Relaxed structures from a DFT study of Ruddlesden-Popper Ba2ZrO4; (001) film at -2% biaxial strain

They can include metastable forms, forms that only their symmetry keeps from distorting, and reference structures, such as a clean host or a free molecule. Many lattices were held, and may come from another functional. Learned potentials proposed many of the starting structures, and made any amorphous part.

A crystal, started in the Ruddlesden–Popper n = 1 structure (Ba2ZrO4), relaxed in PBEsol while clamped as a (001) film:
{"group": "I4/mmm", "cell": {"a": 4.092, "c": 13.518}, "sites": [["Ba", "4e", 0, 0, 0.3518], ["O", "4c", 0, 0.5, 0], ["O", "4e", 0, 0, 0.1577], ["Zr", "2a", 0, 0, 0]]}

A crystal, started in the Ruddlesden–Popper n = 1 structure (Ba2ZrO4), relaxed in r2SCAN+rVV10 while clamped as a (001) film:
{"group": "I4/mmm", "cell": {"a": 4.099, "c": 13.628}, "sites": [["Ba", "4e", 0, 0, 0.3513], ["O", "4c", 0, 0.5, 0], ["O", "4e", 0, 0, 0.157], ["Zr", "2a", 0, 0, 0]]}

A crystal, started in the Ruddlesden–Popper n = 1 structure (Ba2ZrO4), relaxed in LDA while clamped as a (001) film:
{"group": "I4/mmm", "cell": {"a": 4.058, "c": 13.401}, "sites": [["Ba", "4e", 0, 0, 0.3518], ["O", "4c", 0, 0.5, 0], ["O", "4e", 0, 0, 0.158], ["Zr", "2a", 0, 0, 0]]}

A crystal, started in the Ruddlesden–Popper n = 1 structure (Ba2ZrO4), relaxed in LDA while clamped as a (001) film:
{"group": "P4/mbm", "cell": {"a": 5.739, "c": 13.41}, "sites": [["Ba", "4e", 0, 0, 0.1482], ["Ba", "4f", 0, 0.5, 0.3515], ["O", "4e", 0, 0, 0.3421], ["O", "4f", 0, 0.5, 0.1579], ["O", "4g", 0.25, 0.75, 0], ["O", "4h", 0.2381, 0.2619, 0.5], ["Zr", "2b", 0, 0, 0.5], ["Zr", "2d", 0, 0.5, 0]]}

A crystal, started in the Ruddlesden–Popper n = 1 structure (Ba2ZrO4), relaxed in LDA while clamped as a (001) film:
{"group": "Cmce", "cell": {"a": 13.43, "b": 5.739, "c": 5.739}, "sites": [["Ba", "8d", 0.1486, 0, 0.5], ["O", "8d", 0.1576, 0, 0], ["O", "8f", 0, 0.2346, 0.2654], ["Zr", "4a", 0, 0, 0]]}
